Relaxed surfaces of BaSr2O3 (P-3m1)

Miller indices refer to the conventional cell with roughly a = 3.7 Å, c = 9.2 Å. A slab's termination, or an adsorbate's site, needn't be the most stable one. Unless it was free, the lattice is the bulk crystal's, which may come from another functional.

A (10-12) slab (5 Ba, 15 O and 10 Sr atoms), relaxed in r2SCAN:
30
Lattice="3.7314 0 0 0 11.2389 0 0 0 26.5272" pbc="T T F"
Ba 0 7.58 7.85
Sr 0 3.701 8.048
O 1.866 5.553 8.024
Sr 0 0.075 8.114
O 1.866 1.884 8.132
O 1.866 9.512 8.117
O 0 3.667 10.541
O 0 0.031 10.625
Sr 1.866 1.864 10.623
Ba 1.866 5.697 10.595
O 0 7.658 10.566
Sr 1.866 9.438 10.63
Sr 0 -0.001 13.223
O 1.866 1.805 13.196
Ba 0 3.806 13.264
O 1.866 5.807 13.331
Sr 0 7.613 13.304
O 1.866 9.425 13.264
Ba 1.866 1.914 15.932
Sr 1.866 5.748 15.904
O 0 7.58 15.902
Sr 1.866 9.413 15.898
O 0 3.944 15.986
O 0 11.192 15.961
O 1.866 5.727 18.395
Sr 0 7.536 18.413
O 1.866 9.338 18.41
O 1.866 2.059 18.504
Sr 0 3.91 18.479
Ba 0 0.031 18.677

A (10-11) slab (10 Ba, 30 O and 20 Sr atoms), relaxed in r2SCAN:
60
Lattice="7.4628 0 0 1.8657 9.746 0 0 0 31.0434" pbc="T T F"
Ba 1.873 9.091 7.625
O 3.527 7.565 8.474
O 7.67 7.57 8.47
Sr 5.601 6.093 8.929
Sr 1.862 5.862 9.09
O 3.759 4.242 9.592
O 7.427 4.262 9.624
O 7.474 0.715 9.856
Sr 5.583 2.611 10.027
Sr 1.884 2.556 10.05
O 3.722 0.934 10.625
Ba 3.766 8.717 10.776
Ba 7.42 8.744 10.763
O 5.592 6.745 11.331
O 1.874 6.701 11.454
Sr 3.749 5.016 11.973
Sr 7.447 5.021 11.98
O 1.831 3.217 12.467
O 5.629 3.222 12.488
Sr 3.733 1.508 13.026
Sr 7.462 1.519 13.11
O 3.705 9.542 13.537
O 7.49 9.541 13.515
Ba 1.866 7.608 13.949
Ba 5.598 7.63 13.945
O 3.75 5.656 14.462
O 7.446 5.673 14.518
Sr 1.868 3.962 14.992
Sr 5.596 3.962 15.002
O 7.469 2.183 15.482
O 3.725 2.206 15.561
Sr 5.598 0.426 16.042
Sr 1.864 0.426 16.051
O 5.613 8.462 16.526
O 1.847 8.479 16.581
Ba 3.731 6.527 17.094
Ba 7.462 6.505 17.098
O 1.892 4.593 17.506
O 5.569 4.593 17.528
Sr 3.732 2.87 17.934
Sr 7.461 2.881 18.018
O 1.9 1.172 18.576
O 5.565 1.167 18.556
Sr 1.848 9.119 19.07
Sr 5.613 9.114 19.063
O 3.723 7.434 19.59
O 7.468 7.39 19.712
Ba 1.831 5.418 20.267
Ba 5.64 5.391 20.28
O 7.472 3.455 20.418
Sr 1.848 1.833 20.993
Sr 5.612 1.778 21.017
O 3.72 3.673 21.188
O 3.767 0.127 21.419
O 7.435 0.147 21.452
Sr 3.735 8.272 21.954
Sr 7.459 8.042 22.115
O 2.07 6.57 22.569
O 5.39 6.565 22.574
Ba 3.724 5.044 23.419

A (10-13) slab (10 Ba, 30 O and 20 Sr atoms), relaxed in r2SCAN:
60
Lattice="7.4628 0 0 1.8657 13.3613 0 0 0 26.9189" pbc="T T F"
Ba 7.465 0.618 7.849
O 1.672 2.164 8.516
O 5.791 2.162 8.52
Sr 3.732 3.6 8.76
Sr 7.463 3.917 8.901
O 1.904 5.541 9.231
O 5.557 5.538 9.222
Sr 3.732 7.23 9.444
Sr 7.461 7.312 9.463
O 1.849 9.098 9.778
O 5.612 9.084 9.798
Ba 3.768 11.033 10.031
Ba 7.425 11.058 10.038
O 1.869 13.001 10.267
O 5.593 12.874 10.689
Sr 1.907 1.333 10.868
Sr 5.558 1.338 10.871
O 3.73 3.134 11.27
O 7.465 3.216 11.32
Sr 1.886 4.941 11.629
Sr 5.578 4.943 11.629
O 3.742 6.737 11.892
O 7.451 6.736 11.868
Ba 1.87 8.685 12.325
Ba 5.593 8.69 12.356
O 3.693 10.651 12.638
O 7.501 10.655 12.641
Sr 1.866 12.416 13.105
Sr 5.596 12.398 13.114
O 1.866 0.819 13.459
O 5.597 0.819 13.459
Sr 3.731 2.584 13.814
Sr 7.464 2.602 13.805
O 1.904 4.348 14.281
O 5.559 4.345 14.278
Ba 3.728 6.315 14.594
Ba 7.467 6.309 14.563
O 1.855 8.262 15.027
O 5.608 8.264 15.05
Sr 3.711 10.059 15.29
Sr 7.482 10.057 15.29
O 5.595 11.784 15.599
O 1.867 11.866 15.649
Sr 5.637 0.3 16.048
Sr 1.824 0.306 16.051
O 7.467 2.125 16.23
O 3.728 1.998 16.652
Ba 5.635 3.942 16.881
Ba 1.829 3.967 16.888
O 3.748 5.901 17.141
O 7.448 5.915 17.121
Sr 5.598 7.687 17.455
Sr 1.865 7.769 17.475
O 3.693 9.459 17.688
O 7.503 9.461 17.697
Sr 5.597 11.083 18.018
Sr 1.865 11.399 18.159
O 3.925 12.836 18.402
O 7.269 12.838 18.399
Ba 3.729 1.02 19.07
